Computed properties of CsK5As2 (P3m1)

This crystal was derived from RbK5P2 (P3m1; itself a constructed crystal) by replacing Rb by Cs, then replacing P by As.

VASP relaxed the cell in r2SCAN, with PBE PAW potentials (K_sv, As, Cs_sv), a 450 eV cutoff, Gaussian smearing of 0.02 eV. That geometry also served for the hybrid HSE06 (VASP). A copy was also relaxed with PBEsol (VASP).

Computing times, on virtual CPUs of a shared Intel Xeon server
Method | k-points | One run
r2SCAN (VASP) | 5×5×2 | not given
PBEsol (VASP) | 5×5×2 | not given
rSCAN (GPAW) | 5×5×2 | 4 min on 2 CPUs
SCAN+rVV10 (VASP) | 5×5×2 | not given
revPBE0 (VASP) | 3×3×1 | not given
HSE06 (VASP) | 4×4×2 | not given
RPA@r2SCAN (VASP) | n/a | not given
One run is the wall time to compute the 8-atom cell from scratch, at fixed geometry with those k-points, plus any analysis of its bands, orbitals and charges, which differs between methods. Semilocal runs correct the energies, forces and stresses of HSE06 (VASP) for a coarse k-mesh, and a single run's time leaves them out. The RPA's time for a cell covers about twenty starts of its program, on the primitive cell and several k-meshes, which count as one run.

The HSE06 k-mesh is coarse, which can put its gap about 0.05 eV off.

data_CsK5As2
_symmetry_space_group_name_H-M 'P3m1'
_symmetry_Int_Tables_number 156
_cell_length_a 5.838
_cell_length_b 5.838
_cell_length_c 10.621
_cell_angle_alpha 90
_cell_angle_beta 90
_cell_angle_gamma 120
loop_
_atom_site_label
_atom_site_fract_x
_atom_site_fract_y
_atom_site_fract_z
As1 0 0 0.6574
As2 0.3333 0.6667 0.1753
K1 0 0 0.3388
K2 0.3333 0.6667 0.4946
K3 0.3333 0.6667 0.8297
K4 0.6667 0.3333 0.1794
K5 0.6667 0.3333 0.6518
Cs1 0 0 0.0029

At 0 K, PBEsol finds no imaginary vibration at the zone centre. The RPA's numerical error is about 5 meV per atom in a crystal with a clear gap and 15 in one without, or at times three times that, so it doesn't resolve smaller differences. In RPA@r2SCAN (VASP), at the r2SCAN geometry, this crystal's formation energy from the elements is −0.429 eV/atom.

Property | Method and value
Band gap (eV) | r2SCAN gives 0.40, HSE06 gives 0.59, PBEsol gives 0.06
Formation energy (eV/atom) | r2SCAN gives −0.448, PBEsol gives −0.312
Volume per atom (Å³) | r2SCAN gives 39.19, PBEsol gives 38.22
Bulk modulus (GPa) | r2SCAN gives 14, PBEsol gives 14

In r2SCAN the gap is indirect; the valence edge is mainly As p; the conduction edge is mainly K s and As s. revPBE0 typically makes a semiconductor's gap 0.6 eV too wide. The hybrid revPBE0 in the program VASP disagrees on the band gap, giving 1.29 eV.